Relaxed structures: amorphous Ag20Ge19Si11S50

A learned potential made each cell by melting and quenching, and DFT then relaxed it at 0 K.

A cell of the glass, with its volume free (20 Ag, 19 Ge, 50 S and 11 Si atoms), relaxed in r2SCAN+rVV10:
100
Lattice="12.883 0 0 0 12.883 0 0 0 12.883" pbc="T T T"
S 1.703 11.853 0.039
S 5.166 4.061 0.144
S 8.443 3.603 0.289
Ag 4.004 1.617 0.352
S 11.834 6.794 0.642
Ag 6.529 7.063 0.997
Ge 5.177 11.279 1.066
S 1.491 4.515 1.182
Ge 11.247 2.134 1.56
S 3.76 6.777 1.708
Ge 6.673 3.329 1.842
Ge 10.507 10.667 1.822
S 8.878 12.412 1.819
S 0.625 1.303 1.925
S 6.329 9.43 1.967
Si 12.747 5.491 2.119
Si 1.831 2.895 2.554
Ag 6.812 0.894 2.795
S 3.819 2.432 2.77
S 11.353 4.182 2.913
S 6.743 5.42 2.953
Ag 8.651 9.151 3.015
S 4.818 12.164 3.133
S 2.658 9.671 3.182
Si 2.716 7.546 3.365
S 10.121 7.171 3.477
S 12.148 10.865 3.487
S 0.637 6.952 3.592
Ge 4.94 9.981 3.794
Ag 0.898 12.675 3.947
Ag 4.71 4.555 4.269
S 8.56 2.059 4.455
Ge 8.282 6.426 4.504
S 1.322 3.405 4.626
Ge 10.953 1.444 4.664
S 9.005 10.694 5.027
S 3.727 6.952 5.16
Ge 9.014 4.122 5.354
Si 11.062 10.887 5.371
Ag 1.492 9.965 5.549
S 2.589 0.188 5.672
Ag 6.326 1.591 5.671
Ag 11.02 7.186 5.913
Si 2.482 2.25 6.077
Ag 7.948 8.629 6.111
Ge 5.258 8.81 6.055
Ag 1.161 6.952 6.277
S 10.934 3.213 6.406
S 11.418 12.759 6.36
S 4.4 3.039 6.49
Ge 12.876 4.524 6.452
S 12.131 9.408 6.542
S 6.284 12.024 6.465
S 7.511 4.49 7.084
S 3.511 9.95 7.07
Ge 4.144 12.204 7.451
S 1.153 2.855 7.686
S 8.583 1.411 7.887
Ge 9.197 7.24 7.856
S 5.084 6.241 8.32
Ag 11.156 5.58 8.376
S 9.23 11.25 8.639
Ge 7.246 12.563 8.555
Ag 4.204 1.842 8.729
Si 8.029 3.257 8.718
S 1.771 7.482 8.731
Ag 12.466 1.239 8.812
Ag 12.721 9.572 8.997
S 0.921 11.996 9.2
Ge 7.092 6.949 9.259
S 6.573 9.166 9.511
Si 3.476 6.479 9.667
Ge 0.517 5.761 9.76
S 9.674 4.011 9.857
S 9.953 8.233 9.862
Si 8.535 9.793 9.985
S 6.352 3.227 10.065
Ag 11.316 11.859 10.09
S 2.52 4.669 10.214
Ag 5.644 12.321 10.436
Ge 10.72 1.972 10.497
S 3.66 10.619 10.591
S 3.056 1.276 10.871
Si 2.207 12.188 10.853
S 8.74 0.97 11.284
S 4.345 7.422 11.349
S 12.761 9.268 11.498
Ag 1.058 2.363 11.59
S 7.497 6.34 11.596
Ge 0.472 7.189 11.843
Si 6.906 4.281 11.875
S 8.342 10.408 12.061
S 11.772 3.106 12.236
Ag 9.948 5.564 12.557
Ag 10.493 9.058 12.611
Si 9.302 12.359 12.612
S 11.388 12.126 12.702
S 6.037 0.05 12.835
Ge 2.698 7.776 12.833
Ge 3.232 10.225 12.819

A cell of the glass, with its volume free (20 Ag, 19 Ge, 50 S and 11 Si atoms), relaxed in r2SCAN+rVV10:
100
Lattice="13.0338 0 0 0 13.0338 0 0 0 13.0338" pbc="T T T"
Ag 8.042 10.234 0.123
S 2.362 4.718 0.279
S 10.375 11.075 0.458
S 6.051 11.609 0.719
S 1.387 8.852 0.9
Ag 12.288 1.008 0.966
Ag 7.576 0.797 1.117
Si 0.339 4.697 1.12
S 5.983 2.737 1.239
Ge 4.177 1.165 1.325
Ag 8.635 3.592 1.265
Ag 6.166 7.797 1.494
Si 1.94 10.857 1.541
S 0.327 11.987 2.139
S 10.51 2.315 2.199
Ge 2.802 3.205 2.168
S 8.643 7.936 2.172
S 0.538 2.932 2.342
Ge 5.301 10.015 2.323
S 12.911 6.259 2.486
Si 1.498 7.605 2.639
S 3.519 6.921 2.752
Ag 9.018 10.33 2.981
S 3.381 11.019 3.09
S 8.432 12.906 3.313
S 7.701 4.771 3.634
Ag 11.881 10.627 3.579
Si 8.375 6.793 3.927
Ge 3.475 4.99 3.998
Ge 9.881 1.626 4.224
S 5.366 1.038 4.307
S 6.423 10.541 4.326
S 0.97 8.704 4.374
S 2.078 1.229 4.796
Si 6.882 12.589 4.75
S 11.422 13.016 4.768
Ge 10.4 9.066 4.903
S 10.217 6.781 4.973
Ge 5.932 5.311 5.095
S 6.685 7.477 5.11
S 1.754 5.155 5.461
Ag 4.171 9.921 5.516
Si 3.867 0.93 5.848
Ag 9.3 3.437 5.856
Ge 1.795 7.334 5.999
Ge 0.447 2.393 6.123
S 0.801 11.426 6.342
S 3.848 7.711 6.547
Ag 9.933 12.192 6.749
S 9.402 9.656 6.78
S 7.424 12.686 6.753
Ge 12.406 0.24 6.918
S 4.149 12.058 6.931
S 6.956 4.479 7
Ag 7.119 2.052 7.213
Ag 11.856 9.91 7.229
S 4.181 2.416 7.326
S 10.846 4.586 7.497
Ag 7.819 7.769 7.503
S 0.178 7.663 7.554
Si 2.23 11.687 7.857
Ge 2.025 2.28 8.098
S 9.598 1.747 8.564
Ge 9.483 6.144 8.585
Ag 3.454 6.909 8.997
S 2.699 9.96 9.001
Ag 11.677 12.162 9.048
S 5.949 7.052 9.209
S 2.028 0.222 9.317
Ge 6.062 4.64 9.338
Si 0.974 8.655 9.357
Ge 10.777 3.508 9.581
S 2.181 3.868 9.719
S 6.521 1.286 9.943
Ag 4.597 12.635 9.929
S 12.33 9.754 10.041
Ag 0.152 5.231 10.052
S 11.136 6.673 10.066
Si 8.56 0.875 10.176
S 8.401 4.578 10.181
S 9.268 11.857 10.2
Ag 6.799 10.983 10.326
S 1.721 7.269 10.694
S 7.998 8.864 11.046
Si 6.238 7.781 11.233
Ag 0.659 11.287 11.41
S 12.216 0.333 11.505
Ge 1.697 2.762 11.814
Ge 5.803 3.065 11.939
Ge 4.743 10.941 11.913
S 3.839 1.717 11.988
Si 10.364 12.557 12.022
S 4.475 8.687 12.06
S 9.167 1.34 12.202
Ge 10.691 6.81 12.34
Ge 8.6 5.289 12.472
S 11.931 4.644 12.648
S 6.388 6.136 12.59
S 2.668 11.707 12.729
Ag 11.92 9.074 12.763

A cell of the glass, with its volume free (20 Ag, 19 Ge, 50 S and 11 Si atoms), relaxed in r2SCAN+rVV10:
100
Lattice="12.9884 0 0 0 12.9884 0 0 0 12.9884" pbc="T T T"
S 3.389 4.639 0.018
S 12.13 10.881 0.166
Si 7.173 11.058 0.217
S 7.667 0.138 0.257
S 9.506 6.001 0.269
Si 4.846 3.095 0.433
Ge 10.09 3.703 0.395
S 5.715 7.43 1.003
S 3.892 1.347 1.276
Ge 4.587 9.689 1.345
S 6.621 3.801 1.36
S 2.153 7.513 1.528
Ag 9.841 12.877 1.51
S 0.231 2.11 1.561
Ge 3.962 6.197 1.581
Ge 0.593 5.66 1.681
S 2.104 11.943 1.762
Ag 9.768 9.886 1.992
Ge 0.335 10.309 2.092
Si 1.953 1.026 2.206
S 6.704 10.47 2.193
Si 9.997 6.442 2.284
Ag 7.116 0.846 2.529
S 11.968 7.286 2.455
S 11.485 11.536 3.002
S 8.774 7.851 3.193
S 9.932 4.582 3.351
Ge 7.511 4.327 3.72
Ge 9.942 1.382 3.788
Ge 3.683 5.017 3.79
S 1.493 4.904 3.889
S 5.023 12.65 3.925
S 4.85 3.09 4.043
Ag 8.362 11.58 4.045
S 3.797 9.252 4.187
S 1.798 1.319 4.357
Ag 6.81 6.97 4.428
S 7.885 2.13 4.484
Ag 1.459 10.009 4.529
Ag 12.31 7.906 4.863
Si 5.045 10.785 5.045
Ge 3.952 1.294 5.173
Si 11.423 11.322 5.177
S 6.903 9.902 5.339
Ag 9.769 6.105 5.391
S 4.73 6.065 5.515
S 9.959 12.863 5.596
S 10.523 9.505 5.672
S 0.362 11.669 5.937
Ag 0.145 2.576 6.071
S 12.12 5.013 6.254
S 1.462 7.783 6.269
Ge 3.769 8.033 6.255
Ge 1.483 5.433 6.697
S 3.976 11.262 6.83
S 6.926 0.082 6.854
S 8.575 6.8 7.371
S 8.985 3.094 7.537
Ag 7.585 8.995 7.622
Si 4.115 1.708 7.676
S 12.01 1.221 7.987
S 2.256 2.604 8.03
S 5.788 3.044 7.996
Ag 11.199 9.289 8.024
Si 5.605 11.921 8.069
Si 7.498 1.678 8.189
Ag 0.693 10.928 8.312
Ge 11.622 5.214 8.507
Ag 4.739 8.536 8.536
Ag 7.833 4.964 8.934
Ge 1.088 0.656 8.998
Ge 10.857 2.885 8.955
Ge 10.173 7.181 9.044
Ge 0.221 7.98 9.099
S 4.337 0.208 9.225
S 0.759 5.656 9.191
S 6.48 10.423 9.253
S 8.175 0.618 9.884
Ag 9.028 10.366 9.948
S 11.479 11.06 9.856
Ge 4.32 4.927 10.481
S 3.927 7.386 10.595
S 1.756 10.45 10.763
Ge 9.589 2.158 10.924
S 6.561 5.477 10.943
S 1.417 1.637 11.244
Ag 9.31 7.715 11.341
Si 12.71 10.062 11.299
S 12.482 7.944 11.374
S 5.408 2.432 11.529
Ge 6.086 7.768 11.481
Ag 4.814 0.056 11.999
Ag 7.825 3.475 12.044
S 12.004 4.017 11.995
S 11.012 0.76 12.116
Ag 2.148 8.278 12.169
S 5.291 10.665 12.211
Ag 1.921 12.41 12.274
Si 12.696 2.07 12.406
S 8.825 9.944 12.54

A cell of the glass, with its volume free (20 Ag, 19 Ge, 50 S and 11 Si atoms), relaxed in r2SCAN+rVV10:
100
Lattice="13.0033 0 0 0 13.0033 0 0 0 13.0033" pbc="T T T"
S 5.507 4.132 0.032
S 9.398 3.687 0.178
S 9.62 7.499 0.444
S 6.978 0.987 0.748
Si 5.183 2.117 0.761
S 12.633 8.977 0.834
Ag 11.278 1.957 0.966
S 0.635 2.745 1.11
Si 0.078 4.729 1.345
Ge 10.475 10.289 1.719
Ge 8.163 2.582 1.898
S 11.42 12.571 1.872
S 4.286 8.19 2.003
S 1.776 5.811 2.07
Ge 2.247 11.099 2.061
S 4.524 11.685 2.114
Ge 6.325 4.325 2.295
Ag 1.59 8.5 2.447
S 11.355 4.942 2.63
S 7.348 9.692 2.573
S 4.648 2.669 2.774
Ag 9.263 0.325 2.9
Si 5.224 9.844 2.897
S 1.726 0.029 3.23
Ag 5.882 6.583 3.332
Si 12.685 12.718 3.627
Ag 10.15 2.898 3.664
Ge 2.08 4.391 4.041
Ag 4.898 0.46 4.091
S 10.592 7.792 4.306
S 7.359 12.678 4.38
Si 7.274 10.567 4.513
S 12.275 1.586 4.634
Ge 11.322 5.73 4.834
S 12.197 11.036 4.787
S 3.77 5.757 4.899
S 1.978 8.878 4.935
S 5.282 9.919 5.05
Ag 8.096 2.1 5.204
Ag 1.691 2.136 5.415
S 0.59 5.705 5.534
S 7.335 6.78 5.457
Si 2.344 7.04 5.847
Si 9.086 7.921 5.816
S 8.784 10.065 5.853
Ge 9.507 4.201 6.074
Ge 1.153 10.891 6.181
S 3.589 0.527 6.323
Ge 11.057 0.58 6.423
S 6.174 2.873 6.665
Ag 8.618 12.737 6.865
Ag 5.607 7.627 7.064
S 10.752 2.692 7.453
Ge 3.983 11.394 7.488
Si 5.194 1.254 7.564
S 1.854 3.461 7.618
S 9.874 7.537 7.73
S 12.874 0.033 7.817
S 3.027 7.176 7.836
S 0.078 9.631 7.939
Ag 8.237 5.49 7.958
S 6.205 12.435 7.98
Ag 8.168 2.55 8.156
Ag 12.275 7.059 8.548
Ge 3.724 4.504 8.583
Si 12.008 11.312 8.746
S 9.907 11.347 8.757
Ge 0.699 5.004 8.876
S 5.982 9.23 8.999
Ag 8.471 9.198 9.055
Ge 11.809 3.408 9.441
S 4.384 1.859 9.477
Ag 2.222 9.057 9.558
S 3.096 11.683 9.864
S 6.817 5.806 10.037
S 9.979 4.647 10.077
S 7.986 1.689 10.502
Ag 6.048 3.466 10.499
S 2.28 4.687 10.541
Ge 5.77 7.703 10.554
S 11.559 8.297 10.747
S 12.521 11.579 10.827
Ge 5.025 12.934 10.824
Ge 1.403 0.08 10.9
Ag 9.577 12.646 10.917
S 11.373 1.771 11.023
Si 9.538 2.883 11.216
S 3.651 7.597 11.355
Ge 9.032 9.047 11.628
Ge 0.821 9.805 11.807
Ag 1.925 2.66 11.924
Ag 8.317 5.849 12.057
S 12.568 5.594 12.454
S 6.607 8.409 12.515
S 3.753 1.008 12.722
Si 11.595 7.474 12.654
Ge 4.437 9.382 12.78
S 9.387 11.02 12.799
Ag 3.267 5.397 12.995
S 1.462 11.791 12.967

A cell of the glass, with its volume free (20 Ag, 19 Ge, 50 S and 11 Si atoms), relaxed in r2SCAN+rVV10:
100
Lattice="13.0589 0 0 0 13.0589 0 0 0 13.0589" pbc="T T T"
S 3.055 4.906 0.099
Ge 7.666 11.299 0.072
S 7.57 9.094 0.792
S 12.803 4.772 0.856
S 7.998 5.265 0.944
Ag 9.411 7.439 1.091
S 11.946 8.053 1.424
S 10.316 2.287 1.51
S 3.346 11.683 1.541
Ag 8.773 0.017 1.627
Ag 5.832 12.371 1.608
S 5.341 2.951 1.697
S 2.299 7.983 1.703
Si 12.232 1.455 1.767
Ag 10.367 4.907 1.905
Ge 4.121 9.523 2.195
Ge 6.282 5.083 2.375
Ag 4.092 6.414 2.398
Ag 3.009 2.754 2.732
Ge 6.854 10.085 2.803
S 11.966 12.708 2.837
Si 0.557 8.081 2.856
S 0.513 2.46 3.169
S 9.001 10.804 3.322
S 0.276 10.121 3.385
S 8.134 1.145 3.863
Ag 9.011 6.798 3.999
Ge 5.857 0.622 4.094
S 6.9 7.922 4.114
S 0.71 6.446 4.201
Si 0.009 0.691 4.356
S 10.638 5.025 4.422
S 3.715 10.051 4.588
Ge 7.143 4.311 4.716
Si 1.711 10.547 4.896
S 3.971 5.941 4.96
Ge 3.502 3.612 5.121
Ge 8.726 12.227 5.141
Ag 9.296 2.888 5.2
S 1.709 12.754 5.165
Si 11.994 6.356 5.427
S 10.928 8.179 5.372
S 5.633 2.65 5.547
S 6.406 11.899 5.63
S 11.594 1.374 5.713
Ge 6.101 6.458 5.654
Ge 11.997 9.897 6.533
S 1.158 9.404 6.566
Ag 10.81 12.078 6.563
Ag 4.831 10.034 6.941
S 12.747 5.502 7.226
S 2.628 3.589 7.257
Ge 2.19 5.978 7.279
S 9.982 3.519 7.567
S 5.697 7.602 7.594
Ag 5.71 12.788 7.703
Ge 12.009 2.254 7.996
S 8.549 10.208 7.964
S 6.833 4.569 8.183
S 9.237 6.903 8.366
S 11.928 8.913 8.66
S 11.125 0.175 8.843
S 7.619 1.319 8.922
Ag 4.502 3.662 8.915
S 3.17 10.356 8.924
Si 8.409 3.315 8.971
Si 9.828 8.836 9
Ge 7.121 6.666 9.227
Ag 11.597 5.975 9.421
S 4.369 0.519 9.529
S 3.355 6.011 9.717
Ge 8.493 11.2 10.01
S 1.077 12.892 9.963
Ag 0.818 9.624 10.124
Ge 9.364 0.444 10.194
Ag 3.716 8.36 10.245
Si 3.037 12.002 10.226
Ag 2.333 2.127 10.379
S 0.762 3.997 10.47
S 9.042 3.917 10.839
S 9.596 9.467 11.026
S 6.522 10.984 11.068
S 5.627 3.48 11.249
Si 2.069 5.456 11.278
Ag 6.546 8.317 11.299
Ge 5.82 1.047 11.462
Ag 7.371 5.698 11.611
S 10.738 6.516 11.731
S 1.029 7.249 11.744
Ge 12.711 12.371 11.774
Ge 12.094 3.377 12.095
Ag 9.569 1.818 12.265
S 4.216 9.092 12.542
Ge 3.064 10.969 12.467
Ag 10.164 12.044 12.464
S 3.573 1.304 12.6
S 0.796 10.551 12.557
Si 4.337 3.231 12.882
Si 12.401 6.612 12.93
S 0.358 1.348 13.056

A cell of the glass, with its volume free (20 Ag, 19 Ge, 50 S and 11 Si atoms), relaxed in r2SCAN+rVV10:
100
Lattice="12.9343 0 0 0 12.9343 0 0 0 12.9343" pbc="T T T"
S 12.76 10.494 0.029
S 4.383 0.32 0.259
Si 9.597 7.181 0.427
Si 0.179 8.424 0.444
Si 7.109 10.011 0.4
S 8.388 2.408 0.512
Ge 10.201 3.571 1.045
S 0.759 4.246 1.049
S 8.919 9.054 1.23
S 1.143 0.441 1.415
Ag 6.3 2.919 1.543
S 10.548 12.192 1.489
Si 12.656 11.836 1.696
S 5.617 10.155 1.865
S 9.825 5.769 2.041
S 6.41 6.088 2.099
S 3.204 6.634 2.09
Ge 5.483 12.546 2.145
S 4.054 3.411 2.316
S 0.099 7.937 2.493
Ge 3.123 9.091 2.489
S 10.986 2.51 2.925
Ge 1.03 5.766 2.905
Si 4.642 5.353 3.034
Ge 9.564 0.629 3.081
Ag 0.77 2.426 3.075
Ag 7.095 1.04 3.571
Ge 7.946 5.385 3.644
S 0.267 11.205 3.609
S 3.639 12.188 3.602
Ag 8.949 9.18 3.744
Ag 3.615 1.674 4.028
Ge 11.256 10.166 4.25
S 4.135 8.875 4.592
S 7.11 10.934 4.639
Ag 9.496 3.484 4.733
S 11.201 5.541 4.995
S 8.126 7.226 4.97
S 4.783 5.189 5.129
S 10.439 12.315 5.087
Ag 6.786 3.6 5.172
Ge 4.721 11.081 5.346
Ag 1.896 8.371 5.468
S 0.334 2.718 5.592
Ag 2.704 3.699 5.729
S 6.092 1.323 5.989
S 12.408 9.024 5.986
Si 12.594 4.597 6.245
Ge 8.454 11.819 6.203
S 1.391 5.869 6.559
Ge 9.777 6.705 6.627
Ag 4.689 7.285 6.587
S 9.664 1.959 6.83
S 0.69 12.161 7.031
Ge 4.183 2.183 7.147
S 8.294 4.913 7.151
S 9.144 9.83 7.219
Ge 6.617 9.011 7.526
Ag 11.494 0.359 7.594
Si 0.339 10.147 7.606
Ge 7.712 0.753 7.723
Ag 3.944 11.141 7.768
S 2.191 9.295 8.127
Si 9.556 3.61 8.201
S 11.633 4.447 8.253
S 5.532 3.548 8.522
S 3.734 0.548 8.719
Ge 1.415 0.576 8.88
Ge 1.574 6.344 8.897
S 3.892 6.737 8.948
S 7.232 7.265 8.946
S 6.374 10.841 8.898
Si 10.077 10.465 9.095
Ag 12.765 2.468 9.249
S 12.046 9.661 9.294
S 9.944 12.501 9.446
S 2.155 4.075 9.649
Si 4.189 4.702 9.692
Ag 6.898 1.702 10.028
S 9.151 3.101 10.156
Ag 12.402 5.945 10.438
Si 7.825 8.088 10.721
Ag 2.451 9.859 10.709
Ge 4.864 10.683 10.654
S 1.307 12.236 10.767
S 9.307 9.554 10.879
Ge 5.925 12.825 11.515
S 12.161 1.833 11.675
S 4.831 4.766 11.701
Ag 7.159 3.916 11.799
S 8.443 6.328 11.821
S 6.119 8.762 11.891
Ag 10.353 12.808 11.921
Ge 1.452 1.214 12.134
Ag 2.091 5.366 12.084
S 1.847 7.916 12.229
Ge 12.023 4.073 12.286
S 11.469 7.429 12.36
Ag 3.494 2.766 12.51
S 7.714 11.939 12.76
